Relaxed crystal structures

Ga (R-3m), no spin, relaxed in r2SCAN:
{"group": "R-3m", "cell": {"a": 6.999, "c": 18.414}, "sites": [["Ga", "18h", 0.1243, 0.8757, 0.8925], ["Ga", "18h", 0.2052, 0.7948, 0.0269]]}

InGa25N4 (R-3m), relaxed in r2SCAN:
{"group": "R-3m", "cell": {"a": 7.434, "c": 36.499}, "sites": [["Ga", "3a", 0, 0, 0], ["In", "3b", 0, 0, 0.5], ["Ga", "18h", 0.1154, 0.8846, 0.3064], ["Ga", "18h", 0.8803, 0.1197, 0.1959], ["Ga", "18h", 0.8132, 0.1868, 0.264], ["Ga", "18h", 0.1886, 0.8114, 0.2407], ["N", "6c", 0, 0, 0.051], ["N", "6c", 0, 0, 0.4341]]}

MgGa12N2 (R-3m), no spin, relaxed in r2SCAN:
{"group": "R-3m", "cell": {"a": 7.377, "c": 18.134}, "sites": [["Mg", "3b", 0, 0, 0.5], ["Ga", "18h", 0.1182, 0.8818, 0.89], ["Ga", "18h", 0.1893, 0.8107, 0.0242], ["N", "6c", 0, 0, 0.3893]]}

InN (P42/mnm), relaxed in r2SCAN:
{"group": "P4_2/mnm", "cell": {"a": 6.062, "c": 3.549}, "sites": [["In", "4g", 0.3172, 0.6828, 0], ["N", "4f", 0.3208, 0.3208, 0]]}

InN (Pm-3n), relaxed in r2SCAN:
{"group": "Pm-3n", "cell": {"a": 6.121}, "sites": [["In", "6c", 0.25, 0, 0.5], ["N", "6d", 0.25, 0.5, 0]]}

In4Ga3N7 (P31), relaxed in r2SCAN:
{"group": "P3_1", "cell": {"a": 8.936, "c": 8.285}, "sites": [["In", "3a", 0.9464, 0.8531, 0], ["In", "3a", 0.0994, 0.289, -0.0045], ["In", "3a", 0.2415, 0.7203, 0.0068], ["Ga", "3a", 0.3854, 0.145, -0.0012], ["Ga", "3a", 0.5251, 0.5695, -0.0065], ["Ga", "3a", 0.6617, -0.0009, 0.0088], ["In", "3a", 0.8057, 0.4233, -0.0012], ["N", "3a", 0.9541, 0.8386, 0.2587], ["N", "3a", 0.0762, 0.2782, 0.253], ["N", "3a", 0.2353, 0.727, 0.267], ["N", "3a", 0.3879, 0.1345, 0.2362], ["N", "3a", 0.5182, 0.5672, 0.2288], ["N", "3a", 0.6639, 0.0147, 0.2481], ["N", "3a", 0.8302, 0.4349, 0.2583]]}

InN (Pa-3), relaxed in r2SCAN:
{"group": "Pa-3", "cell": {"a": 6.144}, "sites": [["In", "8c", 0.3501, 0.3501, 0.3501], ["N", "8c", 0.1499, 0.1499, 0.1499]]}

In2N (P-3m1), relaxed in r2SCAN:
{"group": "P-3m1", "cell": {"a": 3.588, "c": 10.728}, "sites": [["In", "2c", 0, 0, 0.1327], ["N", "2d", "1/3", "2/3", 0.2103], ["In", "2d", "1/3", "2/3", 0.4056]]}

TlInN (P-3m1), no spin, relaxed in r2SCAN:
{"group": "P-3m1", "cell": {"a": 3.522, "c": 12.39}, "sites": [["In", "2c", 0, 0, 0.1176], ["N", "2d", "1/3", "2/3", 0.1758], ["Tl", "2d", "1/3", "2/3", 0.3643]]}

In5Ga2N7 (P31), relaxed in r2SCAN:
{"group": "P3_1", "cell": {"a": 9.073, "c": 8.407}, "sites": [["In", "3a", 0.9491, 0.8537, -0.0065], ["In", "3a", 0.0989, 0.2908, 0], ["In", "3a", 0.2406, 0.7172, 0.0021], ["Ga", "3a", 0.3832, 0.1435, 0.0032], ["Ga", "3a", 0.5246, 0.5662, -0.0019], ["In", "3a", 0.6618, -0.0022, 0.0097], ["In", "3a", 0.8038, 0.4246, -0.0054], ["N", "3a", 0.949, 0.8514, 0.2481], ["N", "3a", 0.0768, 0.2817, 0.2551], ["N", "3a", 0.2546, 0.7341, 0.2583], ["N", "3a", 0.3868, 0.1316, 0.2386], ["N", "3a", 0.5215, 0.5678, 0.2317], ["N", "3a", 0.6661, 0.0152, 0.2677], ["N", "3a", 0.819, 0.4183, 0.2507]]}
